Relaxed surfaces of Au2Al (I4/mmm)

Miller indices refer to the conventional cell with roughly a = 3.3 Å, c = 8.8 Å. A slab's termination, or an adsorbate's site, needn't be the most stable one. Unless it was free, the lattice is the bulk crystal's, which may come from another functional.

A (110) slab (4 Al and 8 Au atoms), relaxed in RPBE with the first 6 atoms held:
12
Lattice="4.7934 0 0 -2.3967 4.5018 0 0 0 21.4101" pbc="T T F"
Au 2.397 1.41 5.782
Au 0 3.092 5.782
Al 0 0 5.861
Al 2.397 0 8.257
Au 0 1.398 8.257
Au 2.397 3.104 8.257
Au 2.397 1.403 10.648
Au 0 3.099 10.648
Al 0 0 10.728
Al 2.397 0 13.053
Au 0 1.415 13.155
Au 2.397 3.087 13.155

A (110) slab with O added as an adsorbate (8 Al, 16 Au and 1 O atoms), relaxed in RPBE with the first 12 atoms held:
25
Lattice="2.3967 4.5018 0 -7.1901 4.5018 0 0 0 21.4101" pbc="T T F"
Au -4.793 3.092 5.782
Au 0 3.092 5.782
Au -4.793 5.912 5.782
Au 0 5.912 5.782
Al 0 0 5.861
Al -2.397 4.502 5.861
Au 0 1.398 8.257
Au -2.397 3.104 8.257
Al -4.793 4.502 8.257
Al 0 4.502 8.257
Au -2.397 5.9 8.257
Au -4.793 7.606 8.257
Au -4.538 3.292 10.487
Au -0.255 5.712 10.487
Al 0 0 10.652
Au -0.145 2.853 10.924
Au -4.648 6.151 10.924
Al -2.397 4.502 11.37
Au -1.205 0.818 12.906
Au -3.589 8.186 12.906
Au -2.52 3.152 13.709
Al 0.053 3.201 13.685
Al -4.846 5.803 13.685
Au -2.274 5.852 13.709
O 1.198 2.251 14.587

A (110) slab with O added as an adsorbate (8 Al, 16 Au and 1 O atoms), relaxed in RPBE with the first 12 atoms held:
25
Lattice="2.3967 4.5018 0 -7.1901 4.5018 0 0 0 21.4101" pbc="T T F"
Au -4.793 3.092 5.782
Au 0 3.092 5.782
Au -4.793 5.912 5.782
Au 0 5.912 5.782
Al 0 0 5.861
Al -2.397 4.502 5.861
Au 0 1.398 8.257
Au -2.397 3.104 8.257
Al -4.793 4.502 8.257
Al 0 4.502 8.257
Au -2.397 5.9 8.257
Au -4.793 7.606 8.257
Au -4.793 3.124 10.646
Au -0.002 3.081 10.608
Au -4.791 5.922 10.608
Au 0 5.88 10.646
Al 0 0 10.682
Al -2.397 4.502 10.791
O 0 0 12.544
Au -2.407 3.068 13.099
Al -5.496 4 13.068
Al 0.702 5.004 13.068
Au -2.386 5.936 13.099
Au 0.031 2.962 14.357
Au -4.824 6.041 14.357

A (110) slab (8 Al and 16 Au atoms), relaxed in RPBE with the first 12 atoms held:
24
Lattice="2.3967 4.5018 0 -7.1901 4.5018 0 0 0 21.4101" pbc="T T F"
Au -4.793 3.092 5.782
Au 0 3.092 5.782
Au -4.793 5.912 5.782
Au 0 5.912 5.782
Al 0 0 5.861
Al -2.397 4.502 5.861
Au 0 1.398 8.257
Au -2.397 3.104 8.257
Al -4.793 4.502 8.257
Al 0 4.502 8.257
Au -2.397 5.9 8.257
Au -4.793 7.606 8.257
Au -4.796 3.096 10.626
Au 0.004 3.107 10.629
Au -4.798 5.897 10.629
Au 0.002 5.908 10.626
Al 0 0 10.72
Al -2.397 4.502 10.723
Al -4.796 4.491 13.03
Al 0.002 4.512 13.03
Au 0.003 1.413 13.111
Au -2.39 3.087 13.112
Au -2.403 5.916 13.112
Au -4.797 7.59 13.111
